Relaxed point defects in I2Zn5O12 (R3)

Each is one defect in a periodic cell, named by the atoms that it adds and removes. Nearby atoms may have rearranged, and its site needn't be the most stable one. Unless it was free, the lattice is the bulk crystal's, which may come from another functional.

One O vacancy (I8O47Zn20, charge +2), loosely relaxed in r2SCAN:
75
Lattice="-10.2631 0 0 -5.1315 -8.8881 0 -5.1315 -2.9627 8.8911" pbc="T T T"
I -10.241 -8.825 0.007
I -12.805 -4.391 0.108
Zn -12.896 -7.406 0.574
Zn -5.178 -2.983 0.562
O -13.882 -9.084 1.01
O -8.707 -8.97 1.046
O -5.941 -7.56 0.996
O -8.627 -5.794 1.027
O -8.383 -3.021 0.984
O -11.212 -1.367 1.026
O -6.068 -1.275 0.997
O -10.967 -7.462 1.055
O -6.188 -4.605 1.053
O -11.223 -4.492 1.085
O -13.672 -5.699 1.208
O -3.309 -3.067 1.202
Zn -10.207 -2.915 1.738
Zn -7.757 -7.412 1.798
Zn -5.2 -6.084 2.094
Zn -10.284 -5.939 2.282
Zn -2.656 -1.483 2.331
Zn -7.601 -1.456 2.488
O -14.595 -7.532 3.32
O -6.965 -5.953 3.331
O -11.812 -8.788 3.375
O -6.794 -8.806 3.407
O -9.322 -7.512 3.412
O -11.952 -5.789 3.443
O -9.274 -4.327 3.389
O -11.886 -3.076 3.421
O -6.761 -3.11 3.369
O -9.559 -1.477 3.359
O -4.383 -1.411 3.453
I -15.414 -8.872 4.315
I -7.636 -4.478 4.292
I -10.241 -8.85 4.365
Zn -12.854 -7.415 4.507
I -12.562 -4.415 4.508
Zn -5.213 -2.881 4.789
Zn -7.667 -7.411 4.917
Zn -10.071 -2.861 4.896
O -13.662 -5.682 5.28
O -13.881 -8.931 5.409
O -6.08 -4.556 5.377
O -13.599 -3.127 5.366
O -16.18 -10.151 5.532
O -11.013 -7.523 5.481
O -8.424 -5.701 5.539
O -11.021 -10.104 5.577
O -8.793 -8.877 5.638
O -16.084 -7.601 5.582
O -8.277 -3.174 5.559
O -11.189 -4.366 5.678
Zn -17.997 -10.442 6.454
Zn -10.26 -5.981 6.495
Zn -12.826 -10.317 6.573
Zn -15.335 -5.897 6.601
Zn -7.749 -4.466 7.345
Zn -15.485 -8.874 7.375
Zn -10.238 -8.893 7.412
O -14.559 -10.579 7.739
O -6.667 -2.897 7.711
O -12.152 -8.825 7.786
O -14.361 -7.325 7.752
O -6.873 -6.146 7.83
O -14.723 -4.343 7.755
O -9.358 -10.57 7.915
O -11.939 -6.15 7.859
O -9.629 -4.402 7.896
O -11.867 -2.784 7.873
O -17.373 -8.837 7.952
O -9.298 -7.233 7.963
Zn -12.862 -4.466 8.376
I -12.872 -7.491 8.873
I -5.232 -3.037 8.87

One O vacancy (I8O47Zn20, charge +1, atomic moments summing to 0.8 μB), loosely relaxed in r2SCAN:
75
Lattice="-10.2631 0 0 -5.1315 -8.8881 0 -5.1315 -2.9627 8.8911" pbc="T T T"
I -10.238 -8.835 0.004
I -7.752 -4.539 0.004
I -12.811 -4.393 0.094
Zn -5.177 -2.995 0.526
Zn -12.893 -7.404 0.562
O -13.876 -9.08 0.997
O -8.708 -8.998 1.044
O -5.952 -7.563 1.013
O -8.401 -3.025 0.994
O -11.204 -1.361 1.025
O -6.068 -1.289 0.987
O -10.965 -7.481 1.056
O -8.623 -5.814 1.052
O -6.193 -4.606 1.069
O -11.237 -4.506 1.073
O -13.675 -5.7 1.201
O -3.31 -3.069 1.188
Zn -7.764 -7.443 1.829
Zn -10.238 -2.925 1.783
Zn -5.196 -6.084 2.101
Zn -10.295 -5.951 2.292
Zn -2.615 -1.518 2.368
Zn -7.593 -1.449 2.479
O -14.582 -7.506 3.332
O -11.796 -8.793 3.395
O -6.772 -8.789 3.421
O -9.301 -7.522 3.421
O -6.955 -5.939 3.357
O -9.255 -4.33 3.361
O -6.745 -3.101 3.386
O -11.773 -2.991 3.385
O -9.517 -1.431 3.362
O -4.375 -1.412 3.442
O -11.886 -5.877 3.461
I -15.388 -8.854 4.323
I -7.646 -4.458 4.297
I -10.219 -8.865 4.37
I -12.705 -4.417 4.353
Zn -12.814 -7.393 4.56
Zn -10.158 -2.899 4.841
Zn -5.189 -2.894 4.831
Zn -7.662 -7.39 4.945
O -13.863 -8.903 5.432
O -13.606 -5.74 5.398
O -6.118 -4.54 5.419
O -13.608 -3.082 5.408
O -16.143 -10.124 5.548
O -10.97 -7.559 5.527
O -8.454 -5.683 5.539
O -8.33 -3.153 5.536
O -11.014 -10.111 5.582
O -8.766 -8.889 5.631
O -16.076 -7.585 5.59
O -11.307 -4.355 5.565
Zn -17.981 -10.468 6.426
Zn -10.355 -5.887 6.41
Zn -12.835 -10.324 6.561
Zn -15.278 -5.898 6.567
Zn -7.75 -4.48 7.33
Zn -15.49 -8.883 7.363
Zn -10.247 -8.871 7.391
O -6.685 -2.895 7.719
O -14.55 -10.577 7.757
O -12.162 -8.831 7.803
O -14.375 -7.34 7.786
O -6.866 -6.154 7.82
O -14.736 -4.333 7.751
O -9.38 -10.554 7.927
O -17.379 -8.85 7.945
O -11.941 -6.159 7.878
O -9.643 -4.402 7.864
O -11.858 -2.79 7.866
O -9.297 -7.226 7.952
Zn -12.87 -4.469 8.326
I -5.237 -3.029 8.871

One Zn vacancy (I8O48Zn19, charge -2), loosely relaxed in r2SCAN:
75
Lattice="-10.2631 0 0 -5.1315 -8.8881 0 -5.1315 -2.9627 8.8911" pbc="T T T"
I -15.395 -8.889 0.022
O -8.685 -9.03 0.987
O -13.806 -8.912 1.049
O -10.934 -7.519 0.954
O -5.911 -7.499 1.047
O -13.742 -5.744 0.986
O -8.544 -5.71 0.956
O -11.315 -4.548 0.956
O -6.097 -4.518 1.003
O -8.37 -3.006 0.988
O -3.305 -3.022 1.004
O -11.079 -1.367 1.049
O -5.994 -1.351 1.002
Zn -7.856 -7.371 1.73
Zn -12.72 -7.292 1.726
Zn -10.224 -3.117 1.726
Zn -5.133 -2.962 1.783
Zn -5.148 -5.972 2.26
Zn -2.52 -1.469 2.262
Zn -7.728 -1.444 2.261
O -11.844 -8.785 3.289
O -6.992 -5.865 3.292
O -11.953 -3.122 3.291
O -6.746 -8.811 3.356
O -9.258 -7.642 3.366
O -14.523 -7.528 3.356
O -12.257 -5.934 3.363
O -4.237 -4.326 3.359
O -9.275 -4.195 3.361
O -6.761 -3.054 3.357
O -4.395 -1.502 3.359
O -9.52 -1.436 3.357
I -15.396 -8.888 4.336
I -10.245 -8.902 4.267
I -12.853 -4.451 4.268
I -7.694 -4.42 4.265
Zn -12.838 -7.364 4.817
Zn -7.726 -7.433 4.821
Zn -10.223 -2.973 4.817
Zn -5.13 -2.961 4.966
O -16.181 -10.196 5.438
O -13.87 -8.91 5.439
O -16.135 -7.551 5.438
O -10.956 -7.564 5.425
O -8.495 -5.701 5.429
O -11.339 -4.505 5.425
O -11.084 -10.134 5.471
O -8.806 -8.981 5.55
O -13.642 -5.659 5.548
O -6.21 -4.527 5.473
O -13.499 -3.11 5.475
O -8.344 -3.129 5.545
Zn -10.265 -5.925 6.488
Zn -17.841 -10.33 6.627
Zn -12.925 -10.282 6.625
Zn -15.422 -6.05 6.628
Zn -10.219 -8.932 7.336
Zn -12.891 -4.46 7.331
Zn -7.681 -4.377 7.331
O -12.099 -8.757 7.743
O -9.262 -7.282 7.734
O -11.944 -6.113 7.737
O -6.895 -6.095 7.748
O -9.587 -4.377 7.733
O -11.798 -2.92 7.744
O -14.588 -10.577 7.786
O -9.387 -10.606 7.796
O -17.264 -8.742 7.786
O -14.336 -7.342 7.788
O -14.756 -4.344 7.794
O -6.645 -2.821 7.792
Zn -15.396 -8.886 8.646
I -12.777 -7.378 8.838
I -7.753 -7.375 8.835
I -10.265 -3.023 8.836

One I vacancy (I7O48Zn20, charge -7), loosely relaxed in r2SCAN:
75
Lattice="-10.2631 0 0 -5.1315 -8.8881 0 -5.1315 -2.9627 8.8911" pbc="T T T"
Zn -7.437 -7.62 0.758
Zn -13.151 -7.53 0.757
Zn -10.204 -2.628 0.755
O -11.054 -7.49 0.927
O -8.516 -5.833 0.924
O -11.223 -4.462 0.929
O -8.786 -8.937 1.097
O -5.679 -7.145 1.089
O -13.608 -5.704 1.097
O -6.134 -4.427 1.071
O -8.397 -3.149 1.1
O -3.373 -3.105 1.074
O -5.892 -1.37 1.072
O -1.239 -1.354 1.092
O -8.475 -0.404 1.086
Zn -5.135 -2.968 1.896
Zn -10.267 -5.928 2.383
Zn -5.12 -5.915 2.367
Zn -7.688 -1.497 2.368
Zn -2.584 -1.487 2.368
O -9.411 -7.553 3.315
O -12.097 -5.854 3.318
O -9.283 -4.377 3.314
O -11.767 -8.891 3.409
O -6.704 -8.761 3.38
O -14.496 -7.593 3.381
O -6.942 -5.748 3.406
O -4.241 -4.389 3.437
O -12.08 -3.141 3.409
O -6.807 -3.022 3.435
O -4.343 -1.482 3.439
O -9.586 -1.428 3.381
I -15.395 -8.89 4.352
I -10.203 -8.86 4.408
I -12.832 -4.512 4.409
I -7.753 -4.41 4.406
Zn -12.766 -7.475 4.517
Zn -7.674 -7.322 4.516
Zn -10.35 -2.986 4.512
Zn -5.132 -2.965 4.962
O -8.642 -8.838 5.403
O -10.958 -7.497 5.428
O -13.597 -5.876 5.402
O -8.555 -5.745 5.426
O -11.277 -4.537 5.43
O -8.552 -3.066 5.4
O -16.188 -10.202 5.455
O -13.864 -8.921 5.457
O -16.134 -7.545 5.455
O -10.934 -10.125 5.588
O -6.293 -4.41 5.587
O -13.565 -3.247 5.589
Zn -13.051 -10.353 6.504
Zn -17.829 -10.186 6.506
Zn -15.308 -6.127 6.506
Zn -10.264 -5.928 6.77
O -12.044 -8.63 7.71
O -7.028 -6.115 7.716
O -11.714 -3.032 7.711
O -11.986 -11.232 7.786
O -19.128 -10.669 7.784
O -14.653 -10.572 7.788
O -17.22 -8.689 7.788
O -14.311 -7.405 7.789
O -9.323 -7.446 7.805
O -12.048 -5.976 7.809
O -15.072 -4.764 7.785
O -9.415 -4.357 7.807
Zn -10.502 -9.831 8.073
Zn -6.771 -4.181 8.078
Zn -13.522 -3.771 8.068
Zn -15.395 -8.891 8.488
I -7.802 -7.362 8.831
I -12.737 -7.342 8.828
I -10.251 -3.079 8.83

One I vacancy (I7O48Zn20, charge -6, atomic moments summing to 0.9 μB), loosely relaxed in r2SCAN:
75
Lattice="-10.2631 0 0 -5.1315 -8.8881 0 -5.1315 -2.9627 8.8911" pbc="T T T"
Zn -7.486 -7.583 0.724
Zn -13.096 -7.512 0.719
Zn -10.215 -2.697 0.708
O -11.05 -7.499 0.938
O -8.519 -5.823 0.936
O -11.232 -4.467 0.943
O -8.776 -8.955 1.098
O -5.701 -7.16 1.09
O -13.623 -5.706 1.094
O -6.121 -4.451 1.08
O -8.392 -3.138 1.099
O -3.345 -3.07 1.084
O -5.923 -1.371 1.079
O -1.214 -1.354 1.083
O -8.478 -0.392 1.079
Zn -5.13 -2.967 1.885
Zn -10.259 -5.923 2.42
Zn -5.122 -5.93 2.383
Zn -7.701 -1.499 2.384
Zn -2.573 -1.469 2.39
O -9.413 -7.56 3.318
O -12.099 -5.847 3.316
O -9.276 -4.371 3.32
O -11.784 -8.9 3.416
O -6.707 -8.769 3.373
O -14.5 -7.592 3.368
O -6.931 -5.757 3.417
O -4.233 -4.379 3.431
O -12.076 -3.12 3.418
O -6.804 -3.034 3.438
O -4.356 -1.479 3.441
O -9.584 -1.429 3.372
I -15.393 -8.891 4.353
I -10.214 -8.86 4.416
I -12.829 -4.503 4.411
I -7.749 -4.415 4.415
Zn -12.769 -7.466 4.515
Zn -7.679 -7.327 4.519
Zn -10.341 -2.987 4.526
Zn -5.134 -2.963 4.936
O -8.648 -8.838 5.406
O -10.967 -7.497 5.432
O -13.596 -5.871 5.398
O -8.55 -5.749 5.434
O -11.278 -4.53 5.434
O -8.546 -3.068 5.406
O -16.181 -10.202 5.456
O -13.865 -8.913 5.456
O -16.139 -7.549 5.451
O -10.938 -10.131 5.598
O -6.285 -4.41 5.597
O -13.57 -3.242 5.594
Zn -13.051 -10.353 6.489
Zn -17.835 -10.182 6.487
Zn -15.296 -6.126 6.481
Zn -10.268 -5.928 6.754
O -12.047 -8.648 7.731
O -7.01 -6.107 7.741
O -11.725 -3.021 7.73
O -12.006 -11.227 7.791
O -19.115 -10.66 7.787
O -14.643 -10.574 7.809
O -17.228 -8.698 7.806
O -14.316 -7.394 7.807
O -9.328 -7.432 7.817
O -12.04 -5.976 7.816
O -15.067 -4.781 7.786
O -9.421 -4.369 7.813
Zn -10.507 -9.845 8.037
Zn -6.757 -4.179 8.011
Zn -13.522 -3.767 8.015
Zn -15.395 -8.891 8.492
I -7.812 -7.356 8.834
I -12.726 -7.336 8.829
I -10.251 -3.094 8.831

One interstitial O atom (I8O49Zn20, charge -2), loosely relaxed in r2SCAN:
77
Lattice="-10.2631 0 0 -5.1315 -8.8881 0 -5.1315 -2.9627 8.8911" pbc="T T T"
I -7.848 -4.571 0.025
I -12.745 -4.466 0.002
I -10.331 -8.661 0.109
Zn -5.169 -3.008 0.643
O -5.721 -7.463 0.996
O -6.133 -4.651 0.983
O -3.242 -2.994 0.966
O -11.15 -1.292 1.043
O -5.987 -1.227 1.034
O -13.817 -9.074 1.081
O -8.795 -8.857 1.122
O -13.68 -5.724 1.058
O -11.238 -4.494 1.105
O -8.433 -3.176 1.105
O -11.113 -7.367 1.15
O -8.585 -5.869 1.153
Zn -7.554 -7.453 1.766
Zn -12.976 -7.432 1.831
Zn -10.274 -2.896 1.827
Zn -2.745 -1.479 2.334
Zn -10.275 -5.919 2.355
Zn -7.634 -1.602 2.373
Zn -5.058 -5.76 2.485
O -7.1 -8.731 3.236
O -14.288 -7.241 3.305
O -9.411 -1.829 3.314
O -11.928 -8.848 3.382
O -6.915 -5.919 3.375
O -12.026 -5.799 3.432
O -4.106 -4.26 3.396
O -6.768 -3.201 3.356
O -11.951 -3.025 3.357
O -4.482 -1.425 3.401
O -9.537 -7.482 3.516
O -9.284 -4.494 3.481
I -15.402 -8.923 4.131
I -7.643 -4.49 4.338
I -12.784 -4.371 4.347
I -10.341 -8.927 4.397
Zn -5.104 -2.971 4.707
Zn -7.69 -7.519 4.789
Zn -12.945 -7.387 4.829
Zn -10.17 -2.91 4.885
O -16.069 -7.564 5.439
O -11.099 -10.25 5.483
O -16.247 -10.146 5.452
O -13.923 -9.007 5.464
O -8.848 -8.92 5.549
O -6.142 -4.526 5.508
O -11.298 -4.411 5.508
O -13.515 -3.088 5.525
O -11.148 -7.668 5.564
O -8.354 -5.774 5.565
O -13.542 -5.638 5.564
O -8.322 -3.196 5.561
Zn -10.221 -6.1 6.061
Zn -18.04 -10.32 6.572
Zn -12.783 -10.344 6.582
Zn -15.322 -5.973 6.562
Zn -15.452 -8.914 7.064
Zn -7.539 -4.495 7.351
Zn -12.68 -4.484 7.471
O -10.308 -5.142 7.724
O -9.383 -10.616 7.82
O -17.242 -8.829 7.839
O -9.159 -7.406 7.841
O -12.166 -6.323 7.815
O -6.76 -6.182 7.785
O -14.647 -4.399 7.808
O -9.423 -4.015 7.753
O -6.623 -2.875 7.815
O -11.789 -2.776 7.822
O -14.562 -10.445 7.889
O -12.217 -8.906 7.879
O -14.491 -7.415 7.852
Zn -10.287 -8.936 8.301
I -15.343 -3.033 8.887

One interstitial Zn atom (I8O48Zn21, charge +2), loosely relaxed in r2SCAN:
77
Lattice="-10.2631 0 0 -5.1315 -8.8881 0 -5.1315 -2.9627 8.8911" pbc="T T T"
O -13.798 -9.013 0.967
O -8.662 -8.943 1.004
O -10.962 -7.496 1.031
O -5.793 -7.48 0.967
O -13.642 -5.818 0.994
O -8.55 -5.768 1.033
O -11.238 -4.551 1.036
O -6.079 -4.434 0.95
O -8.448 -3.054 0.988
O -3.371 -3.08 0.953
O -5.904 -1.413 0.953
O -11.123 -1.324 0.969
Zn -7.639 -7.395 1.623
Zn -12.814 -7.456 1.706
Zn -10.282 -2.962 1.703
Zn -10.248 -5.948 2.153
Zn -5.089 -5.938 2.19
Zn -7.698 -1.518 2.179
Zn -2.561 -1.471 2.177
Zn -5.123 -2.971 2.27
O -11.881 -8.861 3.261
O -6.743 -8.764 3.285
O -14.441 -7.561 3.299
O -6.912 -5.889 3.258
O -4.169 -4.429 3.279
O -11.957 -3.072 3.261
O -6.859 -3.068 3.281
O -9.552 -1.497 3.299
O -4.328 -1.428 3.284
O -9.438 -7.495 3.427
O -12.019 -5.886 3.42
O -9.315 -4.431 3.412
I -15.381 -8.906 4.232
I -12.862 -4.381 4.248
I -10.3 -8.989 4.255
I -7.597 -4.455 4.251
Zn -7.679 -7.511 4.793
Zn -10.177 -2.929 4.846
Zn -12.904 -7.384 4.856
Zn -10.255 -5.958 5.122
O -11.124 -10.214 5.421
O -16.176 -10.15 5.435
O -13.912 -8.969 5.443
O -16.07 -7.591 5.423
O -6.127 -4.562 5.424
O -13.498 -3.053 5.421
O -8.836 -8.986 5.478
O -11.043 -7.686 5.477
O -8.361 -5.755 5.457
O -13.604 -5.64 5.478
O -11.358 -4.405 5.462
O -8.319 -3.189 5.486
Zn -5.111 -2.982 5.906
Zn -12.859 -10.364 6.571
Zn -17.903 -10.343 6.572
Zn -15.387 -5.998 6.57
Zn -15.372 -8.907 7.277
Zn -10.281 -8.856 7.333
Zn -12.751 -4.453 7.314
Zn -7.707 -4.51 7.319
O -9.442 -10.613 7.667
O -9.135 -7.354 7.719
O -12.018 -6.192 7.716
O -14.691 -4.3 7.663
O -9.578 -4.279 7.723
O -6.602 -2.908 7.679
O -14.516 -10.56 7.77
O -17.234 -8.814 7.761
O -12.161 -8.826 7.812
O -14.369 -7.33 7.75
O -6.794 -6.153 7.807
O -11.781 -2.841 7.794
Zn -10.24 -5.945 8.528
I -15.369 -11.812 8.86
I -17.9 -7.462 8.861
I -12.871 -7.429 8.855
I -15.371 -2.982 8.86

One interstitial I atom (I9O48Zn20, charge +7), loosely relaxed in r2SCAN:
77
Lattice="-10.2631 0 0 -5.1315 -8.8881 0 -5.1315 -2.9627 8.8911" pbc="T T T"
I -15.395 -8.889 0.039
O -13.795 -9.029 1.011
O -8.694 -8.915 0.957
O -5.809 -7.436 1.015
O -13.633 -5.793 0.955
O -5.977 -4.295 1.034
O -8.459 -3.066 0.951
O -3.555 -3.028 1.03
O -5.86 -1.566 1.037
O -11.18 -1.316 1.013
O -10.994 -7.386 1.057
O -8.624 -5.823 1.062
O -11.163 -4.564 1.061
Zn -12.852 -7.465 1.802
Zn -7.637 -7.399 1.8
Zn -10.299 -2.916 1.804
Zn -5.073 -6 2.303
Zn -7.795 -1.493 2.304
Zn -2.526 -1.395 2.3
Zn -10.261 -5.926 2.381
Zn -5.135 -2.96 3.107
O -11.83 -8.861 3.208
O -6.935 -5.823 3.219
O -12.015 -3.097 3.217
O -6.767 -8.708 3.315
O -14.419 -7.559 3.319
O -4.138 -4.535 3.315
O -6.995 -3.034 3.319
O -9.598 -1.509 3.32
O -4.255 -1.319 3.321
O -9.394 -7.489 3.443
O -12.048 -5.898 3.447
O -9.344 -4.391 3.441
I -15.394 -8.888 4.227
I -10.305 -8.916 4.282
I -7.656 -4.471 4.286
I -12.828 -4.394 4.285
Zn -7.673 -7.532 4.884
Zn -12.951 -7.363 4.891
Zn -10.169 -2.883 4.89
O -11.116 -10.206 5.398
O -16.218 -10.119 5.431
O -13.918 -8.988 5.435
O -16.048 -7.56 5.433
Zn -10.269 -5.931 5.394
O -6.137 -4.526 5.407
O -13.539 -3.047 5.403
O -11.098 -7.653 5.492
O -8.361 -5.785 5.491
O -11.342 -4.348 5.495
O -8.898 -8.911 5.594
O -13.535 -5.615 5.593
O -8.363 -3.249 5.595
Zn -5.13 -2.964 6.051
Zn -17.962 -10.37 6.497
Zn -12.826 -10.369 6.495
Zn -15.395 -5.924 6.498
Zn -15.395 -8.889 7.097
Zn -10.295 -8.906 7.288
Zn -7.661 -4.464 7.285
Zn -12.829 -4.405 7.29
O -9.434 -10.611 7.717
O -14.524 -10.548 7.685
O -17.27 -8.808 7.679
O -14.383 -7.305 7.676
O -14.736 -4.299 7.711
O -6.62 -2.862 7.717
O -9.348 -7.188 7.806
O -11.807 -6.081 7.808
O -9.619 -4.503 7.809
O -12.165 -8.762 7.862
O -6.852 -6.157 7.862
O -11.758 -2.857 7.852
I -15.37 -11.612 8.885
I -17.762 -7.547 8.887
I -13.046 -7.502 8.883
I -10.26 -5.924 8.885

One interstitial I atom (I9O48Zn20, charge +5), loosely relaxed in r2SCAN:
77
Lattice="-10.2631 0 0 -5.1315 -8.8881 0 -5.1315 -2.9627 8.8911" pbc="T T T"
I -10.268 -5.928 0.637
O -5.944 -4.494 0.931
O -3.408 -2.901 0.936
O -6.058 -1.499 0.93
O -13.82 -9.082 0.973
O -8.785 -9.043 0.989
O -5.76 -7.425 0.966
O -13.707 -5.658 0.986
O -8.316 -3.084 0.988
O -11.219 -1.273 0.972
O -11.185 -7.743 1.124
O -8.235 -5.811 1.125
O -11.387 -4.227 1.127
Zn -7.596 -7.611 1.677
Zn -13.061 -7.401 1.685
Zn -10.151 -2.775 1.69
Zn -5.137 -2.961 1.961
Zn -5.194 -5.883 2.3
Zn -2.571 -1.554 2.299
Zn -7.633 -1.446 2.297
O -6.769 -8.761 3.233
O -14.473 -7.528 3.237
O -9.551 -1.479 3.238
O -9.3 -7.594 3.271
O -12.193 -5.926 3.273
O -9.3 -4.25 3.273
O -11.832 -8.874 3.414
O -6.923 -5.806 3.414
O -4.263 -4.336 3.369
O -12.034 -3.09 3.413
O -6.761 -3.023 3.369
O -4.372 -1.52 3.369
Zn -10.262 -5.924 3.885
I -15.396 -8.887 4.099
I -10.183 -8.93 4.296
I -12.907 -4.492 4.294
I -7.702 -4.35 4.294
Zn -12.783 -7.461 4.831
Zn -7.675 -7.339 4.827
Zn -10.338 -2.974 4.831
Zn -5.131 -2.96 4.99
O -10.859 -7.464 5.338
O -8.629 -5.669 5.339
O -11.305 -4.637 5.342
O -16.214 -10.122 5.378
O -13.922 -8.975 5.381
O -8.66 -8.94 5.44
O -16.059 -7.566 5.382
O -13.68 -5.804 5.44
O -8.455 -3.029 5.445
O -10.92 -10.094 5.593
O -6.325 -4.407 5.593
O -13.547 -3.268 5.591
Zn -17.999 -10.466 6.411
Zn -12.723 -10.349 6.405
Zn -15.47 -5.844 6.407
Zn -10.269 -5.93 6.739
Zn -15.399 -8.892 6.777
Zn -10.242 -9.017 7.504
Zn -12.95 -4.401 7.475
Zn -7.609 -4.36 7.475
O -9.173 -7.396 7.639
O -12.085 -6.136 7.645
O -9.543 -4.253 7.642
O -12.154 -8.72 7.675
O -6.904 -6.161 7.68
O -11.74 -2.893 7.672
O -9.282 -10.641 7.779
O -14.835 -4.42 7.776
O -6.671 -2.723 7.774
O -14.737 -10.251 8.172
O -16.908 -8.783 8.171
O -14.552 -7.637 8.168
I -5.133 -2.966 8.844
I -12.64 -7.388 8.883
I -7.817 -7.247 8.884
I -10.348 -3.144 8.881

One interstitial I atom (I9O48Zn20, charge +6, atomic moments summing to 0.9 μB), loosely relaxed in r2SCAN:
77
Lattice="-10.2631 0 0 -5.1315 -8.8881 0 -5.1315 -2.9627 8.8911" pbc="T T T"
I -15.392 -8.888 0.045
I -10.245 -8.631 0.002
I -12.609 -4.589 0.004
I -7.925 -4.561 0.003
I -5.129 -2.962 0.018
O -13.796 -9.032 1.009
O -8.681 -8.899 0.97
O -5.81 -7.438 1.01
O -13.63 -5.814 0.97
O -5.98 -4.317 1.031
O -8.48 -3.069 0.962
O -3.549 -3.009 1.038
O -5.886 -1.556 1.031
O -11.179 -1.318 1.008
O -11.001 -7.362 1.063
O -8.646 -5.844 1.067
O -11.128 -4.576 1.065
Zn -12.854 -7.47 1.803
Zn -7.63 -7.397 1.804
Zn -10.302 -2.914 1.805
Zn -5.068 -5.985 2.276
Zn -7.782 -1.508 2.276
Zn -2.542 -1.396 2.275
Zn -10.261 -5.927 2.379
Zn -5.133 -2.958 3.089
O -11.844 -8.854 3.218
O -6.933 -5.834 3.226
O -12.006 -3.09 3.219
O -6.767 -8.714 3.305
O -14.425 -7.555 3.307
O -4.131 -4.524 3.313
O -6.99 -3.047 3.313
O -9.59 -1.506 3.309
O -4.271 -1.312 3.317
O -9.398 -7.486 3.456
O -12.046 -5.894 3.456
O -9.343 -4.394 3.452
I -15.394 -8.889 4.221
I -10.314 -8.911 4.289
I -7.654 -4.477 4.289
I -12.823 -4.389 4.287
Zn -7.677 -7.531 4.877
Zn -12.949 -7.361 4.879
Zn -10.167 -2.885 4.88
O -11.12 -10.212 5.392
O -16.216 -10.121 5.421
O -13.917 -8.985 5.425
O -16.051 -7.561 5.422
Zn -10.268 -5.929 5.418
O -6.129 -4.527 5.401
O -13.541 -3.038 5.394
O -11.101 -7.653 5.499
O -8.357 -5.785 5.496
O -11.342 -4.343 5.498
O -8.898 -8.915 5.593
O -13.539 -5.614 5.589
O -8.358 -3.247 5.595
Zn -5.127 -2.963 6.04
Zn -17.957 -10.371 6.505
Zn -12.825 -10.366 6.505
Zn -15.398 -5.926 6.506
Zn -15.394 -8.89 7.087
Zn -10.295 -8.895 7.309
Zn -7.67 -4.474 7.31
Zn -12.816 -4.405 7.305
O -9.441 -10.61 7.714
O -14.517 -10.534 7.689
O -17.255 -8.822 7.685
O -14.397 -7.309 7.679
O -14.729 -4.292 7.708
O -6.613 -2.873 7.712
O -12.179 -8.785 7.837
O -9.35 -7.183 7.812
O -6.818 -6.158 7.838
O -11.813 -6.082 7.818
O -9.624 -4.501 7.816
O -11.772 -2.832 7.831

O in place of one Zn atom (I8O49Zn19, charge +2), loosely relaxed in r2SCAN:
76
Lattice="-10.2631 0 0 -5.1315 -8.8881 0 -5.1315 -2.9627 8.8911" pbc="T T T"
I -7.606 -4.497 0.001
Zn -10.258 -2.991 0.626
O -8.686 -9.055 0.938
O -3.31 -2.994 0.93
O -6.078 -1.301 0.936
O -13.827 -8.989 1.033
O -10.94 -7.466 1.032
O -5.877 -7.457 1.012
O -13.727 -5.812 0.951
O -6.04 -4.532 1.005
O -8.322 -3.013 0.989
O -11.212 -1.281 1.005
O -8.474 -5.763 1.097
O -11.341 -4.539 1.099
Zn -7.741 -7.497 1.713
Zn -12.801 -7.409 1.701
Zn -5.152 -2.911 1.877
Zn -5.152 -5.963 2.233
Zn -10.221 -5.866 2.213
Zn -2.482 -1.509 2.419
Zn -7.83 -1.484 2.472
O -4.132 -4.469 3.184
O -6.777 -8.71 3.345
O -14.504 -7.552 3.329
O -9.302 -7.536 3.333
O -12.06 -6.004 3.298
O -6.846 -3.057 3.273
O -4.379 -1.449 3.252
O -11.854 -8.796 3.353
O -9.372 -4.368 3.366
O -9.63 -1.416 3.369
O -6.876 -5.774 3.462
O -12.108 -3.096 3.459
I -12.872 -4.612 4.208
I -7.767 -4.339 4.244
I -10.193 -8.937 4.26
I -15.425 -8.846 4.313
Zn -10.374 -2.942 4.677
Zn -12.75 -7.532 4.851
Zn -7.72 -7.335 4.9
O -5.014 -3.224 5.081
O -8.701 -8.993 5.431
O -13.666 -5.855 5.36
O -8.42 -3.017 5.371
O -16.236 -10.122 5.48
O -11.035 -10.055 5.541
O -13.946 -8.922 5.535
O -10.867 -7.568 5.467
O -16.101 -7.528 5.52
O -11.48 -4.461 5.463
O -8.303 -5.573 5.559
O -5.837 -4.227 5.568
O -14.037 -3.281 5.591
Zn -12.836 -10.458 6.58
Zn -15.28 -5.933 6.553
Zn -10.279 -5.818 6.602
Zn -17.946 -10.317 6.672
Zn -15.358 -8.864 7.34
Zn -10.271 -8.865 7.285
O -9.17 -7.3 7.664
O -11.99 -6.187 7.728
O -9.614 -4.272 7.704
O -6.644 -2.901 7.739
O -9.404 -10.568 7.782
O -14.527 -10.545 7.785
O -17.247 -8.781 7.786
O -12.164 -8.823 7.761
O -11.837 -2.838 7.759
O -14.392 -7.281 7.923
O -6.737 -6.125 7.879
O -14.705 -4.408 7.938
Zn -12.772 -4.483 8.333
Zn -7.756 -4.466 8.264
I -15.423 -11.804 8.835
I -10.281 -11.795 8.88
I -7.734 -7.449 8.864
